Relaxed point defects in BiZnO3 (R3)

Each is one defect in a periodic cell, named by the atoms that it adds and removes. Nearby atoms may have rearranged, and its site needn't be the most stable one. Unless it was free, the lattice is the bulk crystal's, which may come from another functional.

Zn in place of one Bi atom (Bi11O36Zn13, charge -3), loosely relaxed in r2SCAN:
60
Lattice="5.5682 -6.4296 -4.7222 -2.7841 8.037 -4.7222 5.5682 6.4296 4.7222" pbc="T T T"
O 4.475 -1.713 -6.373
O 4.719 1.771 -6.343
O 1.773 3.278 -6.331
O 4.662 4.827 -6.303
Bi 2.804 1.671 -5.453
Bi -0.137 6.456 -5.403
Bi 5.67 6.514 -5.447
Bi 2.805 -1.597 -4.673
Zn -2.705 8.031 -4.684
Bi 5.68 3.236 -4.64
O 6.524 7.993 -4.204
O 6.833 1.295 -4.117
O 6.443 -4.727 -3.999
O 3.958 -3.469 -3.989
O 3.791 0.368 -4.013
O 1.278 1.347 -3.983
O 3.376 3.125 -3.957
O 0.861 5.168 -4.024
O -1.709 6.453 -3.959
O 6.115 -1.861 -3.944
O 6.524 5.258 -3.919
O 4.047 6.371 -3.901
O 0.642 7.862 -3.914
Zn 5.606 0.002 -3.257
Zn 2.741 4.846 -3.163
Zn 8.389 4.915 -3.212
Zn 5.667 9.525 -3.222
Zn -0.061 9.633 -3.165
Zn 8.371 1.663 -2.694
Zn 5.539 -3.161 -2.353
Zn 2.778 1.609 -2.422
Zn -0.024 6.368 -2.372
Zn 5.639 6.397 -2.356
O 7.296 -0.052 -1.758
O 4.785 1.529 -1.787
O 5.079 8.241 -1.776
O 4.542 -1.433 -1.706
O 7.425 3.381 -1.706
O 4.479 4.789 -1.66
O 1.873 5.993 -1.69
O 1.426 9.856 -1.712
O 1.643 -0.013 -1.65
O 1.891 3.265 -1.601
O 7.615 6.317 -1.644
O 4.667 11.158 -1.616
Bi 2.794 8.038 -1.081
Bi 0.002 3.059 -0.696
Bi 5.563 3.209 -0.729
Bi 5.55 -0.012 -0.072
Bi 2.772 4.902 0.084
Bi 5.48 9.55 0.06
O 3.946 2.938 0.598
O 3.868 6.88 0.561
O 3.249 9.617 0.607
O 6.153 4.669 0.728
O 6.529 1.916 0.77
Zn 5.545 6.431 1.634
Zn 5.511 3.224 2.305
O 4.721 8.024 2.823
O 4.668 4.967 2.923

Zn in place of one Bi atom (Bi11O36Zn13, charge -4, atomic moments summing to 0.9 μB), loosely relaxed in r2SCAN:
60
Lattice="5.5682 -6.4296 -4.7222 -2.7841 8.037 -4.7222 5.5682 6.4296 4.7222" pbc="T T T"
O 4.493 -1.693 -6.354
O 4.886 1.773 -6.36
O 1.629 3.464 -6.338
O 4.642 4.829 -6.307
Bi 2.782 1.69 -5.622
Bi -0.147 6.467 -5.388
Bi 5.669 6.5 -5.436
Bi 2.814 -1.543 -4.652
Zn -2.714 8.04 -4.708
Bi 5.634 3.189 -4.634
O 6.526 7.991 -4.188
O 3.945 -3.465 -4.05
O 3.819 0.4 -4.056
O 6.854 1.294 -4.103
O 6.431 -4.733 -3.985
O 1.276 1.302 -4.011
O 3.326 3.144 -3.995
O 0.853 5.207 -3.987
O 6.505 5.232 -3.952
O 0.654 7.886 -3.952
O 6.12 -1.853 -3.937
O 4.046 6.375 -3.886
O -1.729 6.476 -3.944
Zn 5.599 0.01 -3.267
Zn 2.747 4.84 -3.163
Zn 8.37 4.902 -3.199
Zn 5.699 9.537 -3.173
Zn -0.055 9.622 -3.137
Zn 8.37 1.654 -2.662
Zn 2.778 1.607 -2.536
Zn 5.519 -3.1 -2.35
Zn 5.618 6.345 -2.332
Zn 0.022 6.371 -2.339
O 7.303 -0.069 -1.759
O 4.792 1.53 -1.802
O 4.519 -1.4 -1.714
O 1.637 -0.017 -1.663
O 7.428 3.314 -1.699
O 1.922 5.997 -1.677
O 7.554 6.121 -1.664
O 5.108 8.208 -1.736
O 1.446 9.898 -1.671
O 1.88 3.253 -1.619
O 4.479 4.756 -1.649
O 4.628 11.179 -1.588
Bi 2.81 8.075 -1.054
Bi 0 3.064 -0.697
Bi 5.579 3.185 -0.717
Bi 5.54 -0.014 -0.078
Bi 2.788 4.896 0.085
Bi 5.547 9.548 0.094
O 3.952 2.913 0.605
O 3.859 6.863 0.567
O 3.284 9.611 0.635
O 6.137 4.65 0.739
O 6.543 1.893 0.8
Zn 5.551 6.439 1.624
Zn 5.507 3.235 2.32
O 4.726 8.019 2.822
O 4.655 4.986 2.919

Zn in place of one O atom (Bi12O35Zn13, charge +2), loosely relaxed in r2SCAN:
60
Lattice="5.5682 -6.4296 -4.7222 -2.7841 8.037 -4.7222 5.5682 6.4296 4.7222" pbc="T T T"
O 4.499 -1.694 -6.539
O 4.67 1.747 -6.53
O 1.796 3.219 -6.38
Bi 5.623 6.397 -5.676
Bi 2.859 1.56 -5.453
Bi -0.06 6.404 -5.448
Zn 2.59 4.744 -5.121
Bi 5.657 3.334 -4.884
Bi 2.845 -1.646 -4.683
Bi 8.307 8.049 -4.643
O 3.968 -3.638 -4.219
O 3.85 5.95 -4.168
O 5.98 -1.654 -4.093
O 6.667 1.645 -4.082
O 3.446 3.178 -4.131
O 6.039 7.782 -4.118
O 1.291 1.401 -3.969
O 0.952 5.066 -4.011
O -1.601 6.245 -4.01
O 0.741 7.776 -4.007
O 6.677 -4.226 -3.923
O 3.807 0.424 -3.921
O 6.558 5.12 -3.915
Zn 0.101 9.508 -3.442
Zn 5.639 0.163 -3.218
Zn 8.364 4.814 -3.177
Zn 5.528 9.561 -3.228
Zn 5.307 -3.182 -2.845
Zn 2.899 4.884 -2.728
Zn 5.665 6.362 -2.513
Zn 2.822 1.556 -2.41
Zn 8.373 1.689 -2.394
Zn -0.016 6.427 -2.413
O 7.201 0.101 -1.832
O 4.678 8.115 -1.779
O 1.78 9.566 -1.778
O 2.041 3.377 -1.668
O 7.602 6.304 -1.669
O 4.8 11.099 -1.698
O 4.677 -1.696 -1.617
O 1.757 0.011 -1.59
O 4.726 1.542 -1.597
O 7.481 3.423 -1.633
O 1.907 6.28 -1.573
O 4.501 4.878 -1.529
Bi 0.069 3.212 -0.9
Bi 2.797 8.017 -0.768
Bi 5.58 3.257 -0.7
Bi 5.718 0.016 -0.009
Bi 5.505 9.545 0.041
Bi 2.723 4.82 0.263
O 6.537 1.974 0.733
O 6.251 4.7 0.732
O 3.71 6.806 0.736
O 3.366 9.477 0.722
O 4.042 3.05 0.85
Zn 5.619 6.425 1.566
Zn 5.653 3.251 2.318
O 4.854 7.922 2.909
O 4.912 5.092 3.105

Zn in place of one O atom (Bi12O35Zn13, charge +4), loosely relaxed in r2SCAN:
60
Lattice="5.5682 -6.4296 -4.7222 -2.7841 8.037 -4.7222 5.5682 6.4296 4.7222" pbc="T T T"
O 4.493 -1.651 -6.538
O 4.674 1.798 -6.522
O 1.638 3.195 -6.446
Bi 5.608 6.332 -5.678
Bi 2.852 1.639 -5.469
Bi -0.123 6.432 -5.483
Zn 2.571 4.866 -5.09
Bi 5.722 3.291 -4.791
Bi 2.868 -1.59 -4.697
Bi 8.28 8.049 -4.657
O 3.982 -3.585 -4.247
O 3.382 3.292 -4.228
O 5.954 -1.59 -4.121
O 1.072 1.596 -4.097
O 0.81 4.861 -4.121
O 3.841 6.007 -4.071
O 6.067 7.724 -4.097
O 6.813 1.648 -3.958
O -1.623 6.257 -4.027
O 0.705 7.704 -3.993
O 6.68 -4.159 -3.91
O 3.724 0.548 -3.869
O 6.641 5.091 -3.903
Zn 0.061 9.462 -3.4
Zn 5.582 9.542 -3.426
Zn 5.627 0.192 -3.203
Zn 8.441 4.776 -3.177
Zn 5.31 -3.12 -2.868
Zn 2.982 4.82 -2.682
Zn 5.728 6.331 -2.501
Zn -0.051 6.452 -2.393
Zn 2.884 1.579 -2.301
Zn 8.369 1.612 -2.33
O 7.186 0.045 -1.751
O 1.728 0.046 -1.658
O 2.069 3.339 -1.655
O 4.702 8.137 -1.736
O 1.787 9.511 -1.693
O 4.759 11.07 -1.703
O 4.647 -1.708 -1.595
O 4.799 1.557 -1.607
O 7.547 3.422 -1.623
O 1.888 6.216 -1.602
O 7.621 6.354 -1.634
O 4.564 4.882 -1.507
Bi 0.058 3.224 -0.94
Bi 2.801 7.912 -0.759
Bi 5.629 3.275 -0.679
Bi 5.508 9.559 -0.272
Bi 5.696 0.038 0.021
Bi 2.69 4.72 0.295
O 3.619 9.481 0.621
O 6.56 1.965 0.747
O 6.296 4.71 0.772
O 3.67 6.746 0.776
O 4.064 2.983 0.867
Zn 5.577 6.441 1.556
Zn 5.587 3.216 2.333
O 4.818 7.896 2.944
O 4.896 5.087 3.118

O in place of one Bi atom (Bi11O37Zn12, charge +1), loosely relaxed in r2SCAN:
60
Lattice="5.5682 -6.4296 -4.7222 -2.7841 8.037 -4.7222 5.5682 6.4296 4.7222" pbc="T T T"
Bi 2.584 1.595 -7.932
O 1.536 3.302 -6.726
O 4.515 -1.55 -6.473
O 4.763 4.602 -6.403
O 5.034 1.603 -6.278
O 3.685 1.233 -6.114
Bi -0.22 6.569 -5.564
Bi 5.699 6.433 -5.528
Bi 2.808 -1.141 -5.034
Bi 0.205 3.137 -4.979
Bi 5.423 3.18 -4.816
Bi 2.784 7.978 -4.623
O 3.775 -2.962 -4.207
O 6.552 4.864 -4.223
O -1.889 6.376 -4.161
O 0.868 4.984 -4.063
O 6.225 7.981 -4.103
O 6.708 1.627 -3.972
O 4.144 6.17 -3.984
O 6.416 -4.633 -3.914
O 6.196 -1.859 -3.898
O 1.016 1.562 -3.917
O 0.514 7.754 -3.944
O 3.785 0.151 -3.77
O 3.61 3.121 -3.822
Zn 8.383 4.714 -3.359
Zn 0.025 9.624 -3.396
Zn 5.582 -0.053 -3.064
Zn 2.83 4.793 -3.116
Zn 2.746 1.596 -2.806
Zn 0.238 6.235 -2.479
Zn 2.734 11.135 -2.436
Zn 5.57 -3.089 -2.313
Zn 8.321 1.574 -2.299
Zn 5.368 6.386 -2.329
O 7.341 6.244 -2.043
O 1.718 0.105 -1.842
O 7.563 3.397 -1.81
O 7.207 -0.096 -1.669
O 2.101 6.29 -1.699
O 4.684 8.176 -1.674
O 1.657 9.521 -1.686
O 4.682 11.156 -1.657
O 4.906 1.419 -1.621
O 1.88 3.42 -1.595
O 4.463 4.751 -1.584
O 4.645 -1.478 -1.493
Bi 5.698 3.206 -0.796
Bi -0.06 3.175 -0.739
Bi 2.812 8.057 -0.685
Bi 2.839 4.759 0.121
O 6.429 4.814 0.515
O 3.733 9.6 0.533
O 6.559 1.994 0.73
O 4.08 2.935 0.674
O 3.627 6.848 0.85
Zn 8.373 1.977 1.341
Zn 5.52 6.566 1.854
O 4.61 4.865 2.683
O 4.61 7.978 3.106

O in place of one Bi atom (Bi11O37Zn12, charge +3), loosely relaxed in r2SCAN:
60
Lattice="5.5682 -6.4296 -4.7222 -2.7841 8.037 -4.7222 5.5682 6.4296 4.7222" pbc="T T T"
Bi 2.712 1.419 -7.273
Zn 2.841 4.993 -6.917
O 4.767 1.882 -6.565
O 1.787 3.247 -6.497
O 4.783 4.766 -6.297
O 4.372 -1.628 -6.241
Bi 5.419 -3.274 -5.488
Bi -0.345 6.655 -5.468
Bi 5.921 6.51 -5.413
Bi 0.109 3.236 -4.904
Bi 5.325 3.201 -4.89
Bi 2.757 -1.266 -4.546
O 4.04 0.355 -4.265
O 3.85 -3.112 -3.951
O 6.649 1.688 -4.008
O 6.364 4.883 -3.955
O 0.805 5.026 -3.978
O 6.375 -1.799 -3.876
O 3.912 6.387 -3.905
O 0.935 7.875 -3.92
O 0.909 1.714 -3.799
O 3.598 3.216 -3.765
O 6.367 7.827 -3.654
O -1.832 6.237 -3.563
Zn 5.558 9.749 -3.3
Zn 5.655 0.011 -3.231
Zn 2.677 4.882 -3.208
Zn 0.255 9.599 -3.202
Zn 2.819 1.544 -3.126
Zn 8.26 4.59 -3.13
O 1.99 -0.228 -2.63
Zn -0.014 6.269 -2.354
Zn 8.279 1.59 -2.277
Zn 5.386 6.421 -2.292
O 4.844 1.354 -1.66
O 7.513 3.332 -1.682
O 4.793 10.963 -1.685
O 4.682 -1.421 -1.583
O 7.282 -0.041 -1.576
O 1.814 3.579 -1.617
O 1.915 6.3 -1.563
O 4.673 8.177 -1.568
O 1.655 9.694 -1.597
O 4.406 4.837 -1.519
O 7.322 6.265 -1.457
Bi 5.588 3.152 -0.841
Bi 2.747 8.097 -0.691
Bi 5.602 -0.127 -0.145
Bi 2.73 4.777 -0.069
O 0.847 0.623 0.365
O 1.109 1.996 0.641
O 6.399 1.689 0.698
O 3.918 3.14 0.662
O 6.365 4.391 0.673
O 3.651 9.496 0.676
O 3.481 6.611 0.803
Zn 5.524 6.591 1.913
Zn 5.651 3.155 2.311
O 4.919 4.907 2.902
O 4.543 7.895 3.12

O in place of one Bi atom (Bi11O37Zn12, charge -1), loosely relaxed in r2SCAN:
60
Lattice="5.5682 -6.4296 -4.7222 -2.7841 8.037 -4.7222 5.5682 6.4296 4.7222" pbc="T T T"
O 3.068 2.202 -8.205
O 1.484 3.386 -6.426
O 4.468 -1.706 -6.306
O 4.946 1.778 -6.303
O 4.795 4.702 -6.341
Bi 2.822 1.728 -5.891
Bi 5.757 6.462 -5.474
Bi -0.297 6.616 -5.427
Bi 2.817 7.943 -4.78
Bi 2.765 -1.498 -4.634
Bi 5.507 3.224 -4.58
O 3.735 0.467 -4.209
O 1.055 1.6 -4.219
O 3.272 3.101 -4.186
O 3.944 6.164 -4.064
O 3.992 -3.409 -3.997
O 6.883 1.407 -3.972
O 0.869 4.975 -3.999
O 6.605 5.143 -4.015
O 0.65 7.834 -3.997
O 6.174 -1.831 -3.946
O 6.112 7.77 -3.911
O -1.523 6.203 -3.811
O 6.509 -4.613 -3.732
Zn 5.671 9.563 -3.419
Zn 5.548 0.019 -3.3
Zn 2.747 4.805 -3.219
Zn 8.385 4.836 -3.17
Zn 0.128 9.535 -3.05
Zn 2.802 1.662 -2.684
Zn 5.571 6.382 -2.486
Zn 8.306 1.557 -2.414
Zn -0.022 6.329 -2.392
Zn 5.512 -3.014 -2.341
O 1.777 -0.014 -2.062
O 4.82 1.527 -1.904
O 7.507 3.374 -1.758
O 4.457 4.7 -1.791
O 7.281 -0.12 -1.718
O 1.962 6.238 -1.72
O 4.678 8.272 -1.704
O 1.753 9.581 -1.652
O 4.5 -1.4 -1.63
O 1.88 3.237 -1.606
O 7.524 6.262 -1.648
O 4.659 11.212 -1.604
Bi -0.076 3.046 -0.753
Bi 5.607 3.18 -0.815
Bi 2.79 7.969 -0.777
Bi 5.548 9.713 -0.167
Bi 2.815 4.71 0.07
O 3.993 2.833 0.615
O 6.108 4.722 0.591
O 3.768 6.731 0.638
O 3.584 9.549 0.614
O 6.593 1.997 0.695
Zn 5.511 6.465 1.711
Zn 5.574 3.14 2.204
O 4.595 4.839 2.703
O 4.634 7.926 2.895

O in place of one Bi atom (Bi11O37Zn12, charge -3), loosely relaxed in r2SCAN:
60
Lattice="5.5682 -6.4296 -4.7222 -2.7841 8.037 -4.7222 5.5682 6.4296 4.7222" pbc="T T T"
Bi 2.537 1.595 -8.017
O 1.595 3.186 -6.774
O 4.509 -1.518 -6.466
O 4.671 4.571 -6.464
O 5.098 1.629 -6.375
O 3.675 1.375 -6.221
Bi 5.324 -3.201 -5.462
Bi 5.704 6.218 -5.499
Bi -0.149 6.548 -5.472
Bi 2.658 -0.571 -4.808
Bi 0.496 2.988 -4.81
Bi 2.782 8.071 -4.572
Bi 5.013 2.835 -4.428
O 6.604 4.758 -4.321
O 6.293 8.005 -4.303
O 1.199 1.03 -4.129
O -1.89 6.419 -4.122
O 0.54 8.014 -4.108
O 6.391 -4.737 -3.983
O 3.859 -2.999 -4.027
O 6.223 -1.837 -3.963
O 6.834 1.403 -3.975
O 2.838 3.279 -3.995
O 0.832 5.312 -4.008
O 4.194 6.191 -3.966
O 4.078 0.808 -3.737
Zn 8.325 4.674 -3.262
Zn 2.741 5.019 -3.224
Zn 5.582 10.067 -3.2
Zn 0.031 9.704 -3.149
Zn 5.659 -0.111 -3.016
Zn 2.557 1.72 -2.634
Zn 5.535 -3.104 -2.388
Zn 8.294 1.462 -2.358
Zn 0.235 6.268 -2.353
Zn 2.784 11.152 -2.379
Zn 5.316 6.359 -2.284
O 7.267 6.352 -2.122
O 1.835 -0.088 -2.009
O 1.868 9.409 -1.944
O 7.554 3.298 -1.845
O 4.5 4.608 -1.722
O 2.153 6.304 -1.716
O 4.703 11.24 -1.677
O 4.678 -1.445 -1.556
O 7.295 -0.226 -1.632
O 4.727 8.133 -1.643
O 5.088 1.481 -1.515
O 1.704 3.254 -1.54
Bi 5.81 3.253 -0.711
Bi 2.86 8.131 -0.645
Bi 2.829 4.729 0.022
O 6.288 4.777 0.597
O 3.694 9.595 0.591
O 4.076 2.951 0.67
O 3.724 6.732 0.749
O 6.64 1.961 0.76
Zn 5.488 6.411 1.811
O 4.599 4.818 2.742
O 4.646 8.021 2.915

O in place of one Bi atom (Bi11O37Zn12, charge -5), loosely relaxed in r2SCAN:
60
Lattice="5.5682 -6.4296 -4.7222 -2.7841 8.037 -4.7222 5.5682 6.4296 4.7222" pbc="T T T"
Bi 2.818 1.79 -8.206
O 1.761 3.397 -6.866
O 4.743 1.855 -6.679
O 4.822 4.8 -6.547
O 4.467 -1.449 -6.442
O 2.182 0.866 -6.264
Bi 5.372 -3.085 -5.476
Bi 5.752 6.307 -5.4
Bi -0.069 6.353 -5.442
Bi 0.706 2.891 -4.916
Bi 4.958 2.778 -4.735
Bi 2.815 8 -4.567
Bi 2.643 -0.748 -4.484
O 3.765 -2.931 -4.151
O 6.611 4.816 -4.248
O 6.569 -4.217 -4.072
O 2.848 3.208 -4.126
O -1.704 6.217 -4.072
O 0.553 7.925 -4.133
O 6.136 -1.594 -4.019
O 6.783 1.48 -4.036
O 0.877 5.183 -3.951
O 4.062 6.07 -4.009
O 4.114 0.872 -3.89
O 6.169 7.831 -3.948
O 1.138 1.037 -3.834
Zn 8.385 4.65 -3.284
Zn 2.687 4.889 -3.111
Zn 0.134 9.685 -3.141
Zn 5.686 0.056 -3.004
Zn 2.694 1.712 -2.597
Zn 5.705 -2.989 -2.437
Zn 5.291 6.37 -2.424
Zn 0.054 6.466 -2.426
Zn 8.356 1.531 -2.344
O 2.081 -0.27 -2.075
O 7.489 3.269 -1.873
O 7.172 5.972 -1.901
O 1.928 9.481 -1.904
O 1.744 3.392 -1.713
O 4.42 4.624 -1.694
O 2.051 6.359 -1.665
O 4.738 11.129 -1.745
O 7.309 -0.137 -1.587
O 4.709 8.047 -1.611
O 4.749 -1.453 -1.539
O 4.919 1.462 -1.518
Bi 5.75 3.229 -0.753
Bi 2.863 8.134 -0.628
Bi 2.767 4.741 0.071
O 6.691 1.935 0.654
O 4.107 2.961 0.694
O 6.189 4.685 0.679
O 3.726 9.463 0.732
O 3.649 6.707 0.836
Zn 8.445 1.973 1.444
Zn 5.41 6.453 1.911
Zn 5.62 3.19 2.279
O 4.711 4.899 2.91
O 4.639 7.964 3.193

O in place of one Bi atom (Bi11O37Zn12, charge -7), loosely relaxed in r2SCAN:
60
Lattice="5.5682 -6.4296 -4.7222 -2.7841 8.037 -4.7222 5.5682 6.4296 4.7222" pbc="T T T"
Bi 2.794 1.746 -8.169
O 1.837 3.396 -6.878
O 4.747 1.801 -6.65
O 4.777 4.496 -6.459
O 4.513 -1.46 -6.31
O 2.147 0.933 -6.186
Bi 5.88 6.382 -5.645
Bi 5.374 -3.159 -5.448
Bi -0.088 6.287 -5.417
Bi 0.785 2.838 -4.939
Bi 4.988 2.881 -4.793
Bi 2.856 7.974 -4.65
Bi 2.69 -0.808 -4.469
O 3.731 -2.998 -4.152
O 6.522 4.998 -4.17
O 6.817 1.483 -4.123
O 2.875 3.202 -4.137
O 3.967 6.128 -4.081
O 0.535 7.873 -4.121
O 0.864 5.084 -3.953
O 6.172 -1.723 -3.894
O 4.15 0.795 -3.944
O -1.62 6.138 -3.921
O 6.135 7.96 -3.928
O 1.194 1.071 -3.699
Zn 8.287 4.645 -3.335
Zn 5.653 9.894 -3.333
Zn 2.691 4.928 -3.159
Zn 0.125 9.654 -3.153
Zn 5.715 0.07 -3.115
Zn 5.364 6.341 -2.657
Zn 2.808 1.718 -2.573
Zn 8.296 1.623 -2.371
Zn 0.015 6.445 -2.409
Zn 5.751 -3.02 -2.319
O 2.228 -0.366 -2.127
O 7.405 3.354 -1.894
O 7.181 6.03 -1.845
O 1.918 9.525 -1.836
O 6.997 0.231 -1.652
O 1.709 3.427 -1.73
O 4.394 4.694 -1.747
O 2.017 6.381 -1.709
O 4.707 7.969 -1.652
O 4.821 11.018 -1.726
O 4.744 -1.517 -1.472
O 4.579 1.693 -1.537
Bi 5.668 3.278 -0.759
Bi 2.894 8.121 -0.657
Bi 2.756 4.764 -0.015
O 1.017 2.063 0.55
O 6.144 4.755 0.619
O 6.606 2.025 0.679
O 4.042 3.084 0.822
O 3.679 9.453 0.76
O 3.648 6.666 0.896
Zn 5.447 6.408 1.921
Zn 5.698 3.171 2.292
O 5.183 4.898 3.127
O 4.575 7.957 3.17

O in place of one Bi atom (Bi11O37Zn12, charge -4, atomic moments summing to 0.9 μB), loosely relaxed in r2SCAN:
60
Lattice="5.5682 -6.4296 -4.7222 -2.7841 8.037 -4.7222 5.5682 6.4296 4.7222" pbc="T T T"
Bi 2.57 1.594 -8.123
O 1.586 3.211 -6.759
O 4.505 -1.557 -6.46
O 4.682 4.591 -6.474
O 5.106 1.609 -6.445
O 3.664 1.436 -6.218
Bi 5.684 6.221 -5.481
Bi -0.127 6.532 -5.486
Bi 5.346 -3.214 -5.448
Bi 2.666 -0.58 -4.854
Bi 0.545 2.993 -4.815
Bi 2.791 8.069 -4.561
Bi 4.987 2.822 -4.502
O 6.597 4.747 -4.333
O 6.123 7.923 -4.181
O 0.557 8.058 -4.172
O 1.213 1.018 -4.139
O 6.422 -4.548 -3.971
O 3.852 -3.02 -4.043
O 6.201 -1.769 -3.988
O 6.819 1.42 -3.977
O 2.828 3.257 -4.013
O 0.901 5.324 -4.026
O 4.147 6.125 -3.978
O -1.726 6.319 -4.042
O 4.078 0.831 -3.734
Zn 8.311 4.666 -3.257
Zn 2.739 4.977 -3.179
Zn 0.036 9.723 -3.185
Zn 5.584 10.04 -3.196
Zn 5.652 -0.084 -3.008
Zn 2.559 1.698 -2.636
Zn 5.541 -3.11 -2.424
Zn 0.184 6.236 -2.405
Zn 2.778 11.163 -2.357
Zn 8.299 1.469 -2.346
Zn 5.352 6.378 -2.346
O 7.299 6.283 -2.127
O 1.793 -0.057 -1.934
O 1.876 9.409 -1.948
O 7.543 3.285 -1.83
O 7.288 -0.227 -1.657
O 4.5 4.615 -1.725
O 2.124 6.312 -1.7
O 4.702 11.24 -1.692
O 4.685 -1.438 -1.582
O 1.694 3.29 -1.611
O 4.716 8.107 -1.623
O 5.076 1.485 -1.488
Bi 5.802 3.263 -0.702
Bi 2.853 8.132 -0.635
Bi 2.801 4.759 0.014
O 6.299 4.797 0.59
O 3.676 9.562 0.633
O 4.095 2.999 0.709
O 6.631 1.969 0.766
O 3.711 6.717 0.774
Zn 5.494 6.405 1.813
O 4.648 4.844 2.843
O 4.638 7.963 3.003

O in place of one Zn atom (Bi12O37Zn11, charge +2, atomic moments summing to 1.8 μB), loosely relaxed in r2SCAN:
60
Lattice="5.5682 -6.4296 -4.7222 -2.7841 8.037 -4.7222 5.5682 6.4296 4.7222" pbc="T T T"
O 4.5 1.563 -6.483
O 4.845 5.016 -6.528
O 4.378 -1.686 -6.447
O 1.586 3.222 -6.305
Bi 0.039 6.289 -5.583
Bi 5.498 -3.172 -5.406
Bi 2.704 1.66 -5.426
Bi 5.737 6.551 -5.416
Bi 5.585 3.227 -5.304
Bi 2.902 8.069 -4.687
Bi -0.02 3.198 -4.563
Bi -2.554 8.104 -4.535
O 6.557 1.551 -4.155
O 6.497 4.961 -4.164
O 3.708 -3.121 -4.094
O 6.109 -1.592 -4.087
O 3.586 0.156 -4.078
O 3.608 3.118 -4.131
O 1.102 5.248 -3.967
O -1.489 6.076 -4.027
O -0.158 8.993 -3.983
O 1.231 1.442 -3.884
O 4.143 6.361 -3.943
O 0.539 7.874 -3.943
O 6.368 7.915 -3.873
O 6.045 -4.282 -3.76
Zn 8.313 4.711 -3.475
Zn 5.465 0.105 -3.262
Zn 2.934 4.861 -3.199
Zn 5.646 9.709 -3.144
Zn 0.011 6.28 -2.408
Zn 5.68 -3.024 -2.319
Zn 8.446 1.597 -2.306
Zn 5.512 6.476 -2.332
Zn 2.694 1.562 -2.25
O 4.699 1.448 -1.761
O 7.47 3.451 -1.754
O 4.74 -1.415 -1.719
O 1.722 -0.117 -1.689
O 4.445 4.786 -1.682
O 7.481 6.333 -1.701
O 1.922 9.481 -1.726
O 4.726 11.022 -1.728
O 7.304 0.054 -1.58
O 1.856 3.297 -1.607
O 1.988 6.235 -1.648
O 4.717 8.156 -1.502
Bi 5.562 3.183 -0.864
Bi 2.798 7.897 -0.652
Bi 8.275 4.889 -0.266
Bi 2.771 4.664 0.147
O 6.683 1.918 0.561
O 6.383 4.751 0.591
O 4.27 3.096 0.739
O 3.681 6.638 0.869
O 3.377 9.314 0.854
Zn 5.588 6.364 1.644
Zn 5.6 3.115 2.241
O 4.828 4.995 3.07
O 4.796 7.906 3.153

O in place of one Zn atom (Bi12O37Zn11, charge +4, atomic moments summing to 1.7 μB), loosely relaxed in r2SCAN:
60
Lattice="5.5682 -6.4296 -4.7222 -2.7841 8.037 -4.7222 5.5682 6.4296 4.7222" pbc="T T T"
Zn 2.82 4.823 -6.916
O 4.572 1.653 -6.458
O 4.779 4.864 -6.408
O 4.475 -1.691 -6.342
O 1.621 3.184 -6.254
Bi 0.054 6.262 -5.597
Bi 2.751 1.607 -5.399
Bi 5.713 6.532 -5.449
Bi 5.512 -3.203 -5.325
Bi 5.582 3.223 -5.301
Bi 0.019 3.216 -4.533
Bi -2.583 8.045 -4.509
O 6.488 1.637 -4.19
O 3.743 3.132 -4.185
O 6.463 4.865 -4.2
O 6.403 -1.596 -4.06
O 3.644 0.088 -4.104
O 3.723 -3.128 -4.028
O 1.144 5.232 -3.964
O -1.467 6.031 -3.972
O 4.16 6.392 -3.985
O 0.57 7.869 -3.953
O -0.106 8.976 -3.979
O 6.336 7.912 -3.893
O 1.312 1.474 -3.825
O 6.057 -4.337 -3.723
Zn 8.291 4.685 -3.443
Zn 3.003 4.872 -3.409
Zn 5.511 0.065 -3.246
Zn 5.559 9.708 -3.134
Zn -0.015 6.24 -2.428
Zn 5.499 6.571 -2.353
Zn 2.681 1.499 -2.2
Zn 8.495 1.638 -2.214
O 4.626 1.313 -1.761
O 7.606 3.483 -1.75
O 4.293 4.926 -1.753
O 4.782 -1.489 -1.74
O 7.485 6.326 -1.694
O 1.825 9.574 -1.73
O 4.726 11 -1.695
O 1.689 -0.149 -1.648
O 7.322 0.095 -1.597
O 1.936 6.309 -1.611
O 1.89 3.307 -1.539
O 4.686 8.207 -1.514
Bi 5.52 3.205 -1.002
Bi 2.774 7.999 -0.653
Bi 2.774 4.805 -0.165
Bi 8.256 4.844 -0.234
Bi 5.683 0.052 -0.017
O 4.047 3.374 0.639
O 6.36 4.767 0.601
O 6.502 1.993 0.651
O 3.602 6.533 0.776
O 3.399 9.268 0.89
Zn 5.601 6.352 1.653
Zn 5.567 3.197 2.16
O 4.822 4.972 3.084
O 4.848 7.876 3.147
